Relaxed structures from a DFT study of Ni on W's site at the top of the slip by 1/2[1-11] on (110) in W (Im-3m)

They can include metastable forms and reference structures, such as a clean host or a free molecule. Learned potentials proposed many of the starting structures, and made any amorphous part.

A guest at one site (NiW119), relaxed in r2SCAN with the slip held:
120
Lattice="7.3183 -5.1748 0 1.8296 10.3497 0 0.4574 -1.2937 22.5901" pbc="T T T"
W 5.489 -3.882 1.033
W 1.829 -1.294 1.033
W 4.575 -1.293 1.031
W 7.319 -1.294 1.034
W 0.915 1.294 1.033
W 3.658 1.293 1.033
W 6.403 1.294 1.033
W 2.745 3.882 1.031
W 5.488 3.881 1.035
W 8.233 3.881 1.031
W 1.83 6.468 1.036
W 4.574 6.47 1.034
W 7.319 -5.174 3.28
W 3.659 -2.588 3.28
W 6.401 -2.586 3.279
W 2.747 -0.001 3.279
W 5.489 0 3.28
W 8.234 0 3.277
W 1.829 2.587 3.28
W 4.573 2.588 3.278
W 7.319 2.588 3.28
W 3.658 5.174 3.281
W 6.404 5.175 3.277
W 2.744 7.763 3.278
W 5.486 -3.878 5.524
W 1.83 -1.296 5.523
W 4.574 -1.294 5.535
W 7.317 -1.292 5.523
W 0.915 1.294 5.519
W 3.662 1.29 5.524
W 6.404 1.294 5.519
W 2.745 3.883 5.517
W 5.489 3.881 5.524
W 8.233 3.88 5.517
W 1.829 6.469 5.525
W 4.574 6.469 5.519
W 7.309 -5.177 7.759
W 3.658 -2.587 7.763
W 6.431 -2.607 7.769
W 2.716 0.019 7.77
W 5.492 0 7.763
W 8.234 -0.007 7.759
W 1.839 2.589 7.758
W 4.574 2.583 7.756
W 7.318 2.587 7.76
W 3.66 5.176 7.76
W 6.402 5.178 7.756
W 2.743 7.769 7.759
Ni 0.915 1.298 9.843
W 5.498 -3.871 10.008
W 1.825 -1.26 9.999
W 4.574 -1.29 9.967
W 7.323 -1.334 10.003
W 3.648 1.283 10.009
W 6.432 1.291 10.002
W 2.713 3.827 9.99
W 5.488 3.88 9.988
W 8.266 3.936 9.99
W 1.83 6.468 10.001
W 4.546 6.473 10.002
W 6.876 -3.871 12.311
W 2.268 1.283 12.31
W 3.195 -1.278 12.401
W 5.956 -1.309 12.408
W 5.026 1.297 12.423
W 7.77 1.294 12.438
W 1.382 3.914 12.438
W 4.116 3.884 12.413
W 6.861 3.878 12.416
W 3.21 6.47 12.437
W 5.952 6.464 12.425
W 2.275 9.024 12.437
W 5.04 -2.593 14.64
W 7.777 -2.597 14.63
W 1.371 0.009 14.628
W 4.107 0.006 14.64
W 3.196 2.588 14.648
W 7.782 5.174 14.648
W 6.857 -0.001 14.665
W 5.941 2.59 14.66
W 8.688 2.587 14.669
W 2.29 5.174 14.669
W 5.035 5.173 14.659
W 4.12 7.763 14.666
W 6.863 -3.88 16.883
W 3.203 -1.292 16.885
W 5.945 -1.294 16.886
W 2.285 1.292 16.883
W 5.028 1.294 16.891
W 7.774 1.294 16.895
W 1.371 3.879 16.891
W 4.116 3.879 16.892
W 6.862 3.883 16.892
W 3.204 6.469 16.896
W 5.949 6.468 16.893
W 2.289 9.058 16.893
W 5.032 -2.587 19.133
W 7.774 -2.59 19.132
W 1.374 0.002 19.131
W 4.116 0 19.133
W 6.86 -0.001 19.132
W 3.201 2.588 19.132
W 5.945 2.586 19.134
W 8.691 2.589 19.134
W 2.286 5.173 19.134
W 5.033 5.176 19.133
W 7.777 5.175 19.134
W 4.117 7.763 19.134
W 6.862 -3.881 21.379
W 3.201 -1.292 21.379
W 5.946 -1.295 21.38
W 2.287 1.294 21.38
W 5.032 1.293 21.378
W 7.776 1.293 21.381
W 1.371 3.881 21.379
W 4.116 3.88 21.381
W 6.861 3.882 21.381
W 3.203 6.469 21.379
W 5.946 6.468 21.38
W 2.288 9.056 21.38

A guest at one site (NiW119), relaxed in r2SCAN with the slip held:
120
Lattice="7.3183 -5.1748 0 1.8296 10.3497 0 0.4574 -1.2937 22.5901" pbc="T T T"
W 5.488 -3.88 1.036
W 1.83 -1.295 1.036
W 4.574 -1.293 1.034
W 7.318 -1.294 1.033
W 0.913 1.292 1.035
W 3.659 1.293 1.033
W 6.404 1.295 1.035
W 2.744 3.88 1.035
W 5.489 3.881 1.034
W 8.234 3.882 1.035
W 1.83 6.469 1.033
W 4.574 6.468 1.034
W 7.318 -5.175 3.282
W 3.659 -2.588 3.292
W 6.402 -2.587 3.277
W 2.745 -0.001 3.277
W 5.488 0 3.277
W 8.233 0 3.28
W 1.829 2.587 3.275
W 4.574 2.588 3.28
W 7.318 2.587 3.275
W 3.659 5.175 3.277
W 6.403 5.176 3.277
W 2.746 7.761 3.277
W 5.51 -3.898 5.541
W 1.809 -1.278 5.541
W 4.573 -1.294 5.519
W 7.317 -1.298 5.515
W 0.913 1.293 5.522
W 3.656 1.291 5.517
W 6.403 1.294 5.516
W 2.745 3.881 5.516
W 5.492 3.884 5.517
W 8.236 3.883 5.521
W 1.83 6.473 5.516
W 4.574 6.468 5.519
Ni 7.315 -5.177 7.735
W 3.659 -2.588 7.74
W 6.404 -2.591 7.746
W 5.499 0.006 7.746
W 8.234 0.001 7.746
W 1.808 2.559 7.741
W 4.574 2.588 7.747
W 7.34 2.616 7.741
W 3.649 5.168 7.746
W 2.745 7.767 7.745
W 2.736 0.001 7.756
W 6.412 5.174 7.757
W 5.51 -3.906 9.934
W 1.809 -1.269 9.936
W 4.562 -1.291 9.99
W 7.32 -1.295 9.988
W 0.899 1.312 9.978
W 3.659 1.294 9.979
W 6.403 1.293 9.983
W 2.745 3.882 9.983
W 5.488 3.88 9.981
W 8.249 3.862 9.979
W 1.828 6.471 9.985
W 4.587 6.464 9.99
W 6.868 -3.873 12.393
W 3.196 -1.301 12.4
W 5.949 -1.286 12.423
W 2.291 1.285 12.416
W 5.029 1.294 12.42
W 7.775 1.296 12.416
W 1.374 3.878 12.417
W 4.119 3.881 12.422
W 6.858 3.889 12.417
W 3.199 6.462 12.423
W 5.952 6.476 12.397
W 2.279 9.049 12.394
W 5.031 -2.588 14.654
W 7.777 -2.589 14.658
W 1.372 -0.001 14.65
W 4.117 -0.001 14.659
W 6.862 0 14.661
W 3.201 2.587 14.66
W 5.947 2.588 14.66
W 8.69 2.589 14.66
W 2.286 5.175 14.661
W 5.031 5.176 14.661
W 7.775 5.176 14.65
W 4.116 7.762 14.653
W 6.861 -3.881 16.892
W 3.201 -1.294 16.893
W 5.946 -1.294 16.895
W 2.286 1.292 16.894
W 5.031 1.294 16.895
W 7.776 1.294 16.896
W 1.372 3.88 16.896
W 4.117 3.881 16.895
W 6.861 3.883 16.895
W 3.202 6.469 16.896
W 5.947 6.469 16.892
W 2.287 9.056 16.891
W 5.03 -2.588 19.136
W 7.775 -2.588 19.136
W 1.372 0 19.136
W 4.116 0 19.136
W 6.861 0 19.137
W 3.201 2.587 19.137
W 5.946 2.588 19.137
W 8.691 2.588 19.137
W 2.288 5.175 19.137
W 5.032 5.175 19.137
W 7.776 5.175 19.135
W 4.117 7.762 19.135
W 6.861 -3.881 21.383
W 3.201 -1.293 21.383
W 5.945 -1.294 21.383
W 2.287 1.294 21.382
W 5.031 1.294 21.384
W 7.776 1.293 21.382
W 1.372 3.881 21.384
W 4.117 3.881 21.383
W 6.862 3.881 21.383
W 3.202 6.469 21.383
W 5.946 6.468 21.381
W 2.288 9.056 21.383

A guest at one site (NiW119), relaxed in r2SCAN with the slip held:
120
Lattice="7.3183 -5.1748 0 1.8296 10.3497 0 0.4574 -1.2937 22.5901" pbc="T T T"
W 5.489 -3.881 1.035
W 1.83 -1.293 1.034
W 4.574 -1.293 1.048
W 7.318 -1.294 1.034
W 0.915 1.294 1.037
W 3.659 1.293 1.034
W 6.403 1.293 1.033
W 2.745 3.881 1.033
W 5.488 3.881 1.037
W 8.233 3.882 1.033
W 1.83 6.468 1.037
W 4.574 6.47 1.034
W 7.319 -5.174 3.28
W 3.659 -2.586 3.275
W 6.425 -2.603 3.297
W 2.724 0.016 3.298
W 5.489 -0.001 3.275
W 8.233 -0.004 3.276
W 1.828 2.585 3.277
W 4.57 2.585 3.276
W 7.317 2.586 3.277
W 3.66 5.176 3.277
W 6.407 5.178 3.276
W 2.745 7.767 3.276
W 5.497 -3.88 5.512
W 1.826 -1.286 5.51
W 4.574 -1.294 5.509
W 7.32 -1.303 5.511
Ni 0.918 1.3 5.498
W 3.65 1.291 5.511
W 6.41 1.302 5.509
W 2.725 3.853 5.507
W 5.489 3.88 5.512
W 8.252 3.909 5.508
W 1.829 6.467 5.511
W 4.567 6.46 5.509
W 7.329 -5.169 7.734
W 3.663 -2.589 7.743
W 6.426 -2.604 7.711
W 2.721 0.016 7.711
W 5.485 0.001 7.742
W 8.234 -0.005 7.738
W 1.82 2.583 7.734
W 4.57 2.585 7.736
W 7.32 2.587 7.74
W 3.657 5.175 7.74
W 6.408 5.177 7.737
W 2.742 7.767 7.738
W 5.495 -3.891 9.982
W 1.839 -1.295 9.979
W 4.575 -1.292 9.955
W 7.309 -1.292 9.979
W 0.914 1.292 9.974
W 3.654 1.303 9.981
W 6.401 1.296 9.982
W 2.749 3.882 9.988
W 5.488 3.881 9.974
W 8.228 3.879 9.988
W 1.83 6.468 9.977
W 4.576 6.468 9.983
W 6.859 -3.88 12.414
W 3.202 -1.294 12.411
W 5.947 -1.295 12.412
W 2.288 1.294 12.415
W 5.034 1.291 12.418
W 7.779 1.294 12.417
W 1.372 3.877 12.423
W 4.115 3.881 12.417
W 6.862 3.88 12.416
W 3.199 6.47 12.418
W 5.942 6.47 12.42
W 2.288 9.06 12.424
W 5.032 -2.587 14.661
W 7.774 -2.588 14.661
W 1.373 0.001 14.66
W 4.117 0 14.66
W 6.861 0 14.662
W 3.203 2.586 14.662
W 5.946 2.588 14.661
W 8.69 2.588 14.662
W 2.287 5.174 14.662
W 5.031 5.174 14.661
W 7.775 5.176 14.663
W 4.117 7.762 14.663
W 6.861 -3.882 16.896
W 3.202 -1.294 16.896
W 5.946 -1.293 16.898
W 2.287 1.294 16.898
W 5.032 1.293 16.898
W 7.776 1.294 16.898
W 1.372 3.881 16.898
W 4.117 3.881 16.898
W 6.86 3.882 16.898
W 3.202 6.468 16.897
W 5.946 6.47 16.899
W 2.287 9.056 16.898
W 5.031 -2.588 19.138
W 7.776 -2.587 19.14
W 1.373 0 19.14
W 4.116 0 19.14
W 6.861 0 19.141
W 3.202 2.587 19.138
W 5.946 2.587 19.141
W 8.691 2.587 19.139
W 2.287 5.175 19.142
W 5.031 5.175 19.141
W 7.776 5.175 19.14
W 4.117 7.762 19.141
W 6.86 -3.88 21.386
W 3.204 -1.295 21.386
W 5.946 -1.294 21.385
W 2.286 1.293 21.386
W 5.031 1.294 21.384
W 7.776 1.294 21.386
W 1.372 3.88 21.384
W 4.117 3.881 21.386
W 6.862 3.881 21.383
W 3.202 6.469 21.384
W 5.946 6.468 21.386
W 2.287 9.057 21.386

A guest at one site (NiW119), relaxed in r2SCAN with the slip held:
120
Lattice="7.3183 -5.1748 0 1.8296 10.3497 0 0.4574 -1.2937 22.5901" pbc="T T T"
W 4.574 -1.295 1.033
W 7.318 -1.298 1.036
W 0.914 1.291 1.039
W 3.655 1.292 1.035
W 6.402 1.293 1.034
W 2.746 3.882 1.034
W 5.493 3.883 1.035
W 8.234 3.884 1.037
W 1.83 6.473 1.035
W 4.574 6.47 1.033
W 5.51 -3.897 1.059
W 1.808 -1.278 1.059
Ni 7.314 -5.183 3.259
W 3.66 -2.587 3.271
W 6.407 -2.596 3.271
W 2.739 -0.002 3.271
W 5.496 0.011 3.271
W 8.234 0.001 3.272
W 1.81 2.557 3.271
W 4.575 2.588 3.272
W 7.339 2.619 3.271
W 3.653 5.165 3.271
W 6.409 5.179 3.271
W 2.742 7.772 3.272
W 5.509 -3.896 5.48
W 1.809 -1.279 5.48
W 4.574 -1.295 5.506
W 7.318 -1.298 5.505
W 0.911 1.289 5.499
W 3.655 1.292 5.505
W 6.404 1.294 5.504
W 2.745 3.882 5.505
W 5.492 3.884 5.505
W 8.237 3.885 5.5
W 1.83 6.473 5.505
W 4.574 6.469 5.506
W 7.319 -5.175 7.733
W 3.66 -2.587 7.721
W 6.402 -2.588 7.739
W 2.745 -0.001 7.739
W 5.489 -0.001 7.737
W 8.233 0 7.736
W 1.831 2.586 7.74
W 4.574 2.587 7.735
W 7.316 2.588 7.741
W 3.659 5.176 7.738
W 6.403 5.176 7.739
W 2.746 7.763 7.74
W 5.488 -3.88 9.978
W 1.831 -1.296 9.977
W 4.573 -1.294 9.98
W 7.32 -1.296 9.983
W 0.912 1.291 9.979
W 3.66 1.291 9.983
W 6.405 1.296 9.976
W 2.742 3.879 9.977
W 5.487 3.884 9.983
W 8.236 3.883 9.979
W 1.828 6.473 9.985
W 4.575 6.468 9.981
W 6.861 -3.879 12.419
W 3.201 -1.29 12.42
W 5.943 -1.295 12.417
W 2.286 1.294 12.42
W 5.032 1.295 12.417
W 7.776 1.288 12.417
W 1.373 3.883 12.418
W 4.117 3.879 12.417
W 6.861 3.88 12.421
W 3.204 6.471 12.422
W 5.946 6.466 12.42
W 2.287 9.056 12.417
W 5.031 -2.588 14.664
W 7.774 -2.587 14.663
W 1.371 0.001 14.664
W 4.117 0 14.663
W 6.861 0 14.664
W 3.202 2.588 14.664
W 5.947 2.587 14.664
W 8.691 2.587 14.663
W 2.288 5.175 14.662
W 5.032 5.175 14.664
W 7.776 5.174 14.662
W 4.117 7.763 14.663
W 6.861 -3.881 16.902
W 3.201 -1.293 16.901
W 5.945 -1.294 16.901
W 2.287 1.294 16.899
W 5.031 1.294 16.902
W 7.776 1.292 16.899
W 1.372 3.881 16.903
W 4.117 3.881 16.901
W 6.862 3.881 16.901
W 3.202 6.469 16.901
W 5.946 6.468 16.899
W 2.287 9.056 16.9
W 5.032 -2.587 19.143
W 7.775 -2.587 19.141
W 1.371 -0.001 19.143
W 4.116 0 19.141
W 6.861 0.001 19.144
W 3.201 2.587 19.144
W 5.946 2.588 19.14
W 8.691 2.589 19.143
W 2.287 5.175 19.141
W 5.031 5.175 19.143
W 7.775 5.176 19.144
W 4.117 7.761 19.143
W 6.861 -3.882 21.386
W 3.202 -1.294 21.386
W 5.945 -1.295 21.386
W 2.287 1.294 21.383
W 5.031 1.294 21.389
W 7.775 1.293 21.383
W 1.372 3.881 21.389
W 4.118 3.882 21.385
W 6.861 3.882 21.386
W 3.202 6.469 21.385
W 5.946 6.468 21.401
W 2.287 9.056 21.389

A guest at one site (NiW119), relaxed in r2SCAN with the slip held:
120
Lattice="7.3183 -5.1748 0 1.8296 10.3497 0 0.4574 -1.2937 22.5901" pbc="T T T"
W 5.494 -3.879 1.03
W 1.826 -1.285 1.029
W 4.573 -1.294 1.029
W 7.32 -1.304 1.028
Ni 0.921 1.302 1.022
W 3.653 1.29 1.029
W 6.41 1.304 1.029
W 2.723 3.849 1.028
W 5.488 3.88 1.028
W 8.254 3.913 1.029
W 1.829 6.467 1.029
W 4.567 6.458 1.029
W 6.425 -2.603 3.242
W 2.723 0.015 3.242
W 7.32 -5.171 3.261
W 3.659 -2.586 3.267
W 5.489 -0.001 3.267
W 8.233 -0.005 3.265
W 1.828 2.583 3.262
W 4.571 2.585 3.266
W 7.317 2.586 3.265
W 3.66 5.175 3.265
W 6.407 5.177 3.265
W 2.744 7.767 3.265
W 5.488 -3.88 5.504
W 1.83 -1.293 5.504
W 4.574 -1.294 5.49
W 7.318 -1.294 5.505
W 0.915 1.294 5.501
W 3.66 1.292 5.504
W 6.403 1.292 5.505
W 2.745 3.881 5.506
W 5.489 3.881 5.501
W 8.232 3.882 5.505
W 1.83 6.468 5.501
W 4.576 6.47 5.504
W 7.319 -5.173 7.738
W 3.659 -2.587 7.738
W 6.401 -2.586 7.738
W 2.746 -0.001 7.737
W 5.489 0 7.738
W 8.233 -0.001 7.74
W 1.829 2.586 7.738
W 4.574 2.587 7.74
W 7.319 2.589 7.737
W 3.659 5.174 7.737
W 6.403 5.175 7.741
W 2.743 7.763 7.739
W 5.488 -3.881 9.983
W 1.829 -1.293 9.983
W 4.574 -1.292 9.986
W 7.319 -1.296 9.984
W 0.915 1.293 9.981
W 3.659 1.293 9.981
W 6.404 1.292 9.981
W 2.747 3.881 9.985
W 5.49 3.881 9.981
W 8.232 3.881 9.985
W 1.829 6.467 9.977
W 4.572 6.473 9.981
W 6.862 -3.881 12.421
W 3.202 -1.295 12.421
W 5.946 -1.292 12.424
W 2.287 1.294 12.421
W 5.031 1.294 12.42
W 7.775 1.294 12.42
W 1.37 3.884 12.422
W 4.116 3.882 12.423
W 6.86 3.881 12.422
W 3.203 6.467 12.418
W 5.948 6.466 12.422
W 2.287 9.056 12.424
W 5.031 -2.587 14.666
W 7.776 -2.588 14.667
W 1.372 0 14.667
W 4.116 0 14.667
W 6.86 0 14.667
W 3.202 2.587 14.665
W 5.946 2.587 14.668
W 8.691 2.587 14.665
W 2.287 5.176 14.668
W 5.031 5.175 14.668
W 7.776 5.175 14.667
W 4.117 7.762 14.666
W 6.86 -3.88 16.905
W 3.203 -1.295 16.905
W 5.946 -1.294 16.903
W 2.287 1.293 16.904
W 5.031 1.294 16.902
W 7.776 1.295 16.904
W 1.372 3.881 16.902
W 4.116 3.881 16.904
W 6.862 3.881 16.902
W 3.202 6.469 16.902
W 5.946 6.469 16.904
W 2.288 9.057 16.904
W 7.775 -2.588 19.142
W 1.372 0 19.146
W 4.117 -0.001 19.142
W 6.86 -0.001 19.142
W 3.202 2.588 19.141
W 5.946 2.588 19.146
W 8.691 2.587 19.141
W 2.287 5.175 19.145
W 5.032 5.175 19.143
W 7.776 5.175 19.143
W 4.117 7.763 19.142
W 5.031 -2.588 19.157
W 6.884 -3.898 21.41
W 3.179 -1.277 21.41
W 5.946 -1.295 21.384
W 2.286 1.29 21.387
W 5.028 1.291 21.386
W 7.775 1.293 21.385
W 1.371 3.877 21.386
W 4.117 3.882 21.385
W 6.864 3.884 21.386
W 3.202 6.473 21.387
W 5.947 6.469 21.384
W 2.288 9.059 21.39
